Relaxed crystal structures

Ta5Au (Cmmm), relaxed in r2SCAN:
{"group": "Cmmm", "cell": {"a": 3.441, "b": 13.444, "c": 4.611}, "sites": [["Ta", "2a", 0, 0, 0], ["Ta", "4i", 0, 0.3339, 0], ["Ta", "4j", 0, 0.1669, 0.5], ["Au", "2c", 0.5, 0, 0.5]]}

Ta5Au (Cmmm), relaxed in PBEsol:
{"group": "Cmmm", "cell": {"a": 3.42, "b": 13.37, "c": 4.577}, "sites": [["Ta", "2a", 0, 0, 0], ["Ta", "4i", 0, 0.3341, 0], ["Ta", "4j", 0, 0.1669, 0.5], ["Au", "2c", 0.5, 0, 0.5]]}
